Relaxed structures: R-3c LaAlO3(01-12) on Pm-3m PbTiO3(100)

1 cell of LaAlO3(01-12) on 2 of PbTiO3(100), with [2-1-10] along [011]; the film is strained by +4.1% and +3.9% in the plane and −2.5% along its normal. The learned potential PET-MAD placed the film on the substrate, for up to three pairs of terminations. DFT then relaxed up to 6 Å on each side of the interface, with the rest of the substrate held and the rest of the film rigid, and the same atoms of each slab alone.

The interface (10 Al, 10 La, 60 O, 10 Pb and 10 Ti atoms), relaxed in r2SCAN+rVV10:
100
Lattice="3.9296 3.9296 0 -3.9296 3.9296 0 0 0 51.2" pbc="T T F"
O 1.829 1.958 6.627
Pb -3.491 3.977 6.641
Pb 0.438 3.977 6.641
O 1.829 5.888 6.627
O -0.039 1.934 8.548
Ti -1.837 1.986 8.501
O -2.087 3.921 8.51
O 1.842 3.921 8.51
Ti -1.837 5.916 8.501
O -0.039 5.864 8.548
O 1.879 1.951 10.523
O 1.879 5.88 10.523
Pb -3.72 3.962 10.556
Pb 0.21 3.962 10.556
Ti -1.965 1.965 12.484
O 0 1.965 12.484
Ti 1.965 1.965 12.484
O -1.965 3.93 12.484
O 1.965 3.93 12.484
O 0 5.894 12.484
Pb 0 0 14.449
O -1.965 1.965 14.449
O 1.965 1.965 14.449
Pb 0 3.93 14.449
Ti -1.965 1.965 16.414
O 0 1.965 16.414
Ti 1.965 1.965 16.414
O -1.965 3.93 16.414
O 1.965 3.93 16.414
O 0 5.894 16.414
Pb 0 0 18.378
O -1.965 1.965 18.378
O 1.965 1.965 18.378
Pb 0 3.93 18.378
O 0.029 1.956 20.345
Ti 1.919 2.03 20.279
O -1.991 3.895 20.33
O 2.062 3.876 20.341
O 0.022 5.763 20.341
Ti -2.011 2.057 20.378
Pb 0.021 4.124 22.35
O -1.932 5.833 22.293
O 1.994 5.777 22.331
Pb -0.165 0.213 22.432
Ti 1.931 2 24.093
O 0.065 1.982 24.344
O -0.005 5.768 24.339
Ti -2.009 2.092 24.447
O 1.98 3.822 24.364
O -1.874 3.956 24.445
O 1.947 5.813 26.204
La 0.088 3.971 26.299
O 0.166 2.073 27.89
O -1.764 4.034 27.88
Al -1.846 1.997 27.995
O 1.995 3.905 28.128
O 0.035 5.885 28.108
Al -1.885 5.906 28.19
La -3.828 3.935 29.74
O -1.756 2.151 29.817
La 0.088 3.934 29.885
O -2.039 5.749 29.931
O 2.169 3.964 31.525
O 0.087 5.813 31.561
Al -1.882 1.988 31.694
Al -1.885 5.915 31.724
O 0.079 2.108 31.83
O -2.005 3.95 31.851
La -3.868 3.941 33.537
La 0.093 3.967 33.538
O 1.896 5.749 33.539
O -1.745 6.09 33.538
O 0.074 1.874 35.247
O -1.768 3.96 35.227
Al -1.891 1.995 35.381
Al -1.891 5.924 35.382
O 1.918 3.957 35.538
O 0.072 6.045 35.517
O -1.752 2.168 37.224
La 0.054 3.948 37.224
La -3.844 3.974 37.225
O -2.042 5.757 37.226
O 2.154 3.967 38.913
O 0.067 5.811 38.933
Al -1.899 2.002 39.068
Al -1.898 5.932 39.068
O 0.064 2.123 39.203
O -2.019 3.965 39.224
O -1.711 6.127 40.832
La 0.046 3.986 40.853
La 0.061 0.076 41.042
O 1.884 5.759 40.99
O 0.165 2.031 42.631
O -1.847 4.066 42.614
Al -1.875 5.972 42.567
O 1.886 3.878 42.914
O -0.04 5.841 42.913
Al 1.834 5.76 42.879
La -0.227 3.679 44.328
O -1.71 2.209 44.591

The strained slab of R-3c LaAlO3(01-12) alone (10 Al, 10 La and 30 O atoms), relaxed in r2SCAN+rVV10:
50
Lattice="3.9296 3.9296 0 -3.9296 3.9296 0 0 0 32" pbc="T T F"
O 1.833 5.683 6.779
La 0.337 4.193 7.052
O -1.738 4.055 8.437
Al -1.717 2.143 8.491
O 0.193 2.099 8.455
O 2.014 3.862 8.782
Al -1.898 5.886 8.817
O 0.001 5.895 8.764
La -3.845 3.922 10.342
O -1.725 2.178 10.383
La 0.112 3.95 10.52
O -2.069 5.71 10.552
O 2.159 3.968 12.127
O 0.09 5.825 12.164
Al -1.871 2.001 12.291
Al -1.894 5.902 12.338
O 0.081 2.105 12.446
O -2.003 3.947 12.467
La -3.866 3.938 14.153
La 0.095 3.964 14.154
O 1.897 5.746 14.155
O -1.743 6.087 14.154
O -1.766 3.956 15.843
O 0.076 1.871 15.863
Al -1.889 1.992 15.997
Al -1.889 5.921 15.998
O 0.074 6.042 16.133
O 1.92 3.954 16.154
O -1.75 2.165 17.84
La 0.056 3.945 17.84
La -3.842 3.971 17.841
O -2.04 5.754 17.842
O 2.156 3.964 19.529
O 0.068 5.808 19.549
Al -1.897 1.999 19.684
Al -1.896 5.928 19.684
O 0.066 2.12 19.819
O -2.018 3.962 19.84
O -1.709 6.124 21.448
La 0.048 3.983 21.469
O 1.886 5.756 21.606
La 0.063 0.073 21.658
O 0.167 2.028 23.247
O -1.845 4.063 23.23
Al -1.874 5.969 23.183
O 1.888 3.875 23.53
O -0.038 5.838 23.529
Al 1.836 5.757 23.495
La -0.225 3.676 24.944
O -1.708 2.206 25.207

The interface (10 Al, 10 La, 60 O, 10 Pb and 10 Ti atoms), relaxed in r2SCAN+rVV10:
100
Lattice="3.9296 3.9296 0 -3.9296 3.9296 0 0 0 51.84" pbc="T T F"
O 0.057 2.022 6.717
O -1.902 3.98 6.721
O 2.028 3.98 6.721
O 0.057 5.951 6.717
Ti 1.885 1.895 6.861
Ti 1.885 5.824 6.861
Pb -0.122 3.829 8.553
Pb 3.807 3.829 8.553
O -1.912 2.011 8.686
O -1.912 5.941 8.686
Ti 1.895 1.903 10.706
O 0.043 2.012 10.684
O -1.908 3.965 10.686
O 2.021 3.965 10.686
Ti 1.895 5.833 10.706
O 0.042 5.941 10.684
Pb 0 0 12.626
O -1.965 1.965 12.626
O 1.965 1.965 12.626
Pb 0 3.93 12.626
Ti -1.965 1.965 14.591
O 0 1.965 14.591
Ti 1.965 1.965 14.591
O -1.965 3.93 14.591
O 1.965 3.93 14.591
O 0 5.894 14.591
Pb 0 0 16.556
O -1.965 1.965 16.556
O 1.965 1.965 16.556
Pb 0 3.93 16.556
Ti -1.965 1.965 18.521
O 0 1.965 18.521
Ti 1.965 1.965 18.521
O -1.965 3.93 18.521
O 1.965 3.93 18.521
O 0 5.894 18.521
O 1.895 1.992 20.496
Pb -3.814 3.823 20.453
Pb 0.126 3.856 20.455
O 1.917 5.933 20.481
O 1.67 3.948 22.448
Ti -1.861 5.803 22.448
O -0.058 6.131 22.369
Ti -1.861 1.937 22.515
O -0.014 1.88 22.548
O -1.789 3.959 22.506
Pb 0.353 3.796 24.273
O 1.69 5.838 24.333
O 2.068 2.162 24.491
Pb 0.093 7.553 24.542
O -0.055 6.996 26.727
La -1.701 5.444 26.938
O 0.238 1.411 28.372
O -1.751 3.391 28.405
Al 0.254 7.304 28.465
Al 0.094 3.266 28.736
O 1.994 3.264 28.664
O 0.076 5.188 28.71
La 2.092 5.213 30.267
O 0.252 7.404 30.327
La -1.828 5.245 30.44
O -0.062 3.086 30.474
O 2.083 3.189 32.094
O 0.225 5.263 32.054
Al 0.122 7.224 32.223
Al 0.102 3.273 32.263
O -0.009 1.316 32.394
O -1.854 3.404 32.372
O 0.251 3.456 34.08
La 2.058 5.236 34.079
La -1.84 5.262 34.08
O -0.038 7.045 34.081
O 0.228 1.325 35.769
O -1.86 3.17 35.789
Al 0.104 3.29 35.924
Al 0.105 7.22 35.923
O 2.068 3.411 36.059
O -0.016 5.253 36.08
O -0.046 3.123 37.768
La -1.879 5.243 37.766
La 2.082 5.27 37.767
O 0.244 7.393 37.766
O 2.062 3.177 39.475
O 0.221 5.262 39.455
Al 0.097 3.297 39.61
Al 0.097 7.227 39.61
O -1.869 3.419 39.745
O -0.024 1.331 39.766
O 0.285 3.493 41.374
La -1.888 5.281 41.395
O -0.05 7.055 41.532
La 2.057 5.301 41.584
Al 0.12 3.338 43.109
O 0.149 1.432 43.156
O -1.768 3.327 43.173
Al -0.1 7.056 43.42
O 1.956 3.207 43.455
O -0.048 5.173 43.456
La -2.16 4.974 44.87
O 0.286 7.434 45.133
